Relaxed surfaces of Fe3Pt4 (R3)

Miller indices refer to the conventional cell with roughly a = 7.2 Å, c = 6.6 Å. A slab's termination, or an adsorbate's site, needn't be the most stable one. Unless it was free, the lattice is the bulk crystal's, which may come from another functional.

A (0001) slab (15 Fe and 20 Pt atoms, net moment 55.7 μB), relaxed in r2SCAN with the first 7 atoms held:
35
Lattice="7.1442 0 0 3.5721 6.187 0 0 0 23.4012" pbc="T T F"
Pt 1.538 0.286 11.614
Pt 6.127 1.189 11.614
Pt 3.051 4.712 11.614
Fe 8.183 2.971 11.661
Fe 5.626 3.802 11.661
Fe 7.624 5.601 11.661
Pt 3.572 2.062 11.787
Fe 4.619 0.879 7.18
Fe 2.024 1.747 7.18
Pt 6.615 2.658 7.16
Fe 4.073 3.561 7.18
Pt 8.68 4.4 7.16
Pt 6.138 5.317 7.16
Pt 0 0 7.253
Pt 3.031 0.597 9.364
Fe 7.623 1.486 9.368
Pt 5.111 2.327 9.364
Pt 2.574 3.263 9.364
Fe 4.62 5.03 9.368
Fe 9.19 5.858 9.368
Pt 7.144 4.125 9.594
Pt 6.625 2.634 13.838
Pt 8.695 4.421 13.838
Pt 6.112 5.319 13.838
Fe 4.61 0.914 13.938
Fe 2.059 1.738 13.938
Fe 4.048 3.535 13.938
Pt 0 0 14.081
Pt 2.989 0.616 16.133
Fe 7.644 1.528 16.134
Pt 5.116 2.281 16.133
Pt 2.611 3.291 16.133
Pt 7.144 4.125 16.112
Fe 4.645 4.99 16.134
Fe 9.143 5.856 16.134

A (3-1-21) slab (15 Fe and 20 Pt atoms, net moment 56.4 μB), relaxed in r2SCAN with the first 7 atoms held:
35
Lattice="4.6995 0 0 2.1922 9.5857 0 0 0 23.1223" pbc="T T F"
Pt 3.911 1.358 11.531
Fe 1.527 2.669 11.545
Pt 3.85 4.087 11.531
Fe 1.529 5.429 11.53
Pt 3.766 9.574 11.547
Fe 3.838 6.808 11.579
Pt 6.222 8.061 11.593
Pt 2.269 1.465 7.148
Pt 4.597 2.758 7.145
Fe 2.245 4.1 7.129
Pt 4.619 5.554 7.115
Fe 2.26 6.843 7.192
Fe 4.542 8.279 7.231
Pt 2.235 9.503 7.161
Pt 3.114 0.016 9.316
Fe 0.796 1.355 9.297
Fe 3.139 2.734 9.337
Pt 3.044 5.493 9.343
Pt 5.371 6.869 9.32
Fe 2.978 8.177 9.322
Pt 5.509 3.983 9.402
Pt 2.281 4.065 13.73
Pt 4.613 5.455 13.731
Pt 4.584 8.192 13.726
Fe 2.375 1.299 13.825
Pt 4.734 2.547 13.826
Fe 2.242 6.745 13.79
Fe 2.264 9.521 13.77
Fe 5.44 4.014 15.855
Fe 3.058 5.427 15.934
Pt 3.021 8.113 15.931
Pt 5.408 9.562 15.945
Fe 0.806 1.203 15.985
Pt 3.033 2.71 15.981
Pt 5.439 6.671 15.971

A (11-20) slab (9 Fe and 12 Pt atoms, net moment 33.7 μB), relaxed in r2SCAN with the first 7 atoms held:
21
Lattice="4.6995 0 0 -1.4614 5.9302 0 0 0 24.3765" pbc="T T F"
Fe 0.068 2.531 10.682
Pt 2.389 3.777 11.181
Fe 0.066 5.098 11.697
Pt 3.911 0.38 12.198
Pt 1.574 1.656 12.694
Pt -0.669 3.077 13.215
Fe 1.646 4.236 13.694
Fe -0.722 5.676 7.361
Pt 3.042 0.892 7.661
Fe 0.801 2.213 8.151
Pt 3.229 3.365 8.529
Pt 0.875 4.619 9.079
Pt 0.027 0.086 9.694
Fe 2.357 1.293 10.141
Fe -0.647 5.508 14.234
Pt 3.133 0.862 14.724
Fe 0.735 2.157 15.351
Pt 3.144 3.385 15.879
Pt 0.819 4.622 16.217
Pt 0.047 0.058 16.683
Fe 2.327 1.254 17.033

A (01-12) slab (12 Fe and 16 Pt atoms, net moment 44.9 μB), relaxed in r2SCAN with the first 11 atoms held:
28
Lattice="4.6995 0 0 0 7.1442 0 0 0 25.6825" pbc="T T F"
Pt 3.299 0 10.621
Pt 2.45 4.589 10.889
Pt 1.658 2.034 11.321
Fe 0.915 6.665 11.78
Pt 0.112 4.093 12.165
Fe 4.035 1.518 12.642
Fe 3.306 6.105 13.04
Pt 2.569 3.572 13.586
Pt 1.719 1.017 13.854
Pt 0.927 5.606 14.286
Fe 0.184 3.093 14.745
Fe 0.026 6.036 7.402
Pt 3.976 3.558 7.734
Pt 3.214 1.046 8.01
Pt 2.352 5.595 8.331
Fe 1.596 3.082 8.72
Pt 0.882 0.548 9.162
Fe 0.053 5.091 9.669
Fe 4.034 2.502 10.063
Pt 4.066 0.533 15.12
Fe 3.282 5.095 15.596
Fe 2.508 2.472 15.988
Pt 1.814 7.085 16.579
Pt 0.978 4.511 16.828
Pt 0.125 1.958 17.358
Fe 4.139 6.539 17.516
Pt 3.338 4.067 17.945
Fe 2.445 1.683 18.289
